Relaxed structures: P63/mmc Zr3Al3C5(0001) on Fm-3m CdF2(111)

4 cells of Zr3Al3C5(0001) on 3 of CdF2(111), with [2-1-10] along [1-21]; the film is strained by −1.5% and −1.5% in the plane and +1.0% along its normal. The learned potential PET-MAD placed the film on the substrate, for up to three pairs of terminations. DFT then relaxed up to 6 Å on each side of the interface, with the rest of the substrate held and the rest of the film rigid, and the same atoms of each slab alone.

The interface (12 Al, 20 C, 18 Cd, 36 F and 12 Zr atoms), relaxed in r2SCAN+rVV10:
98
Lattice="0 6.5872 0 -5.7047 -3.2936 0 0 0 44.8" pbc="T T F"
F -5.703 -3.29 6.629
F -3.802 0.004 6.629
F -1.9 3.297 6.629
Cd -3.8 -2.193 7.407
Cd -5.701 1.1 7.407
Cd -1.898 1.1 7.407
F -5.703 -1.096 8.203
F -1.899 -1.096 8.203
F -3.801 2.197 8.203
F -3.802 -2.195 9.746
F -5.704 1.099 9.746
F -1.901 1.099 9.746
Cd -5.704 -1.098 10.509
Cd -1.901 -1.098 10.509
Cd -3.803 2.196 10.509
F -3.804 0 11.292
F 0 0 11.292
F -1.902 3.293 11.292
F -1.902 -1.098 12.831
F -3.803 2.196 12.831
F 0 2.196 12.831
Cd -3.803 0 13.607
Cd 0 0 13.607
Cd -1.902 3.294 13.607
F -3.803 -2.196 14.383
F -1.902 1.098 14.383
F 0 4.391 14.383
F -3.803 0 15.936
F 0 0 15.936
F -1.902 3.294 15.936
Cd -3.803 -2.196 16.712
Cd -1.902 1.098 16.712
Cd 0 4.391 16.712
F -1.902 -1.098 17.489
F -3.803 2.196 17.489
F 0 2.196 17.489
F -3.81 -2.191 19.058
F -5.698 1.103 19.058
F -1.902 1.09 19.058
Cd -3.772 2.217 19.789
Cd -0.034 2.213 19.789
Cd -1.899 5.452 19.789
F -5.704 -3.292 20.589
F -3.803 0 20.579
F -1.902 3.295 20.689
F -5.686 -1.112 22.163
F -1.894 -1.071 22.164
F -3.823 2.187 22.163
Cd -5.701 -3.291 22.83
Cd -3.802 0 22.806
Cd -1.9 3.296 23.198
F -4.577 -1.722 24.305
F -1.919 0.195 24.306
F -4.904 1.542 24.307
Al -1.898 3.298 25.959
Al -4.731 -1.648 26.06
Al -1.904 0.024 26.06
Al -4.765 1.636 26.061
C -5.701 -3.288 26.748
C -2.833 -1.634 26.777
C -5.702 -0.012 26.778
C -2.862 1.663 26.78
Zr -3.802 0.001 28.323
Zr -0.954 1.658 28.304
Zr -3.79 3.292 28.304
Zr -0.957 4.932 28.304
C -4.752 -1.644 29.601
C -1.899 0.002 29.599
C -4.751 1.65 29.599
C -1.899 3.297 29.596
Zr -5.702 -3.29 30.985
Zr -2.85 -1.644 30.991
Zr -5.702 0.004 30.991
Zr -2.849 1.65 30.991
C -3.802 0 32.391
C -0.95 1.647 32.391
C -3.802 3.294 32.391
C -0.95 4.941 32.391
Zr -4.753 -1.645 33.659
Zr -1.9 0.001 33.659
Zr -4.753 1.648 33.659
Zr -1.9 3.295 33.659
C -2.852 -1.646 35.092
C 0 0.001 35.092
C -2.852 1.648 35.092
C 0 3.295 35.092
Al -3.802 0.002 35.983
Al -0.95 1.648 35.983
Al -3.802 3.295 35.983
Al -0.95 4.942 35.983
C -3.809 0 37.949
C -0.957 1.647 37.949
C -3.809 3.293 37.949
C -0.957 4.94 37.949
Al -2.858 -1.647 38.175
Al -0.006 0 38.175
Al -2.858 1.647 38.175
Al -0.006 3.293 38.175

The strained slab of P63/mmc Zr3Al3C5(0001) alone (12 Al, 20 C and 12 Zr atoms), relaxed in r2SCAN+rVV10:
44
Lattice="0 6.5872 0 -5.7047 -3.2936 0 0 0 25.6" pbc="T T F"
Al -4.749 -1.646 6.743
Al -1.897 0 6.743
Al -4.749 1.647 6.743
Al -1.897 3.294 6.743
C -5.7 -0.001 7.33
C -2.847 1.647 7.33
C -5.7 3.293 7.33
C -2.848 4.94 7.33
Zr -3.796 0.003 9.012
Zr -0.944 1.65 9.012
Zr -3.796 3.297 9.012
Zr -0.944 4.943 9.012
C -4.748 -1.645 10.253
C -1.895 0.002 10.253
C -4.748 1.649 10.253
C -1.895 3.296 10.253
Zr -5.699 0.002 11.657
Zr -2.846 1.649 11.657
Zr -5.699 3.296 11.657
Zr -2.846 4.942 11.657
C -3.797 0.003 13.054
C -0.944 1.649 13.054
C -3.797 3.296 13.054
C -0.944 4.943 13.054
Zr -4.747 -1.643 14.321
Zr -1.895 0.004 14.321
Zr -4.747 1.651 14.321
Zr -1.895 3.297 14.321
C -5.699 -3.29 15.754
C -2.847 -1.643 15.754
C -5.699 0.003 15.754
C -2.847 1.65 15.754
Al -3.797 0.004 16.645
Al -0.945 1.651 16.645
Al -3.797 3.298 16.645
Al -0.945 4.944 16.645
C -3.804 0.002 18.611
C -0.952 1.649 18.611
C -3.804 3.296 18.611
C -0.952 4.943 18.611
Al -2.853 -1.644 18.838
Al -0.001 0.002 18.838
Al -2.853 1.649 18.838
Al -0.001 3.296 18.838
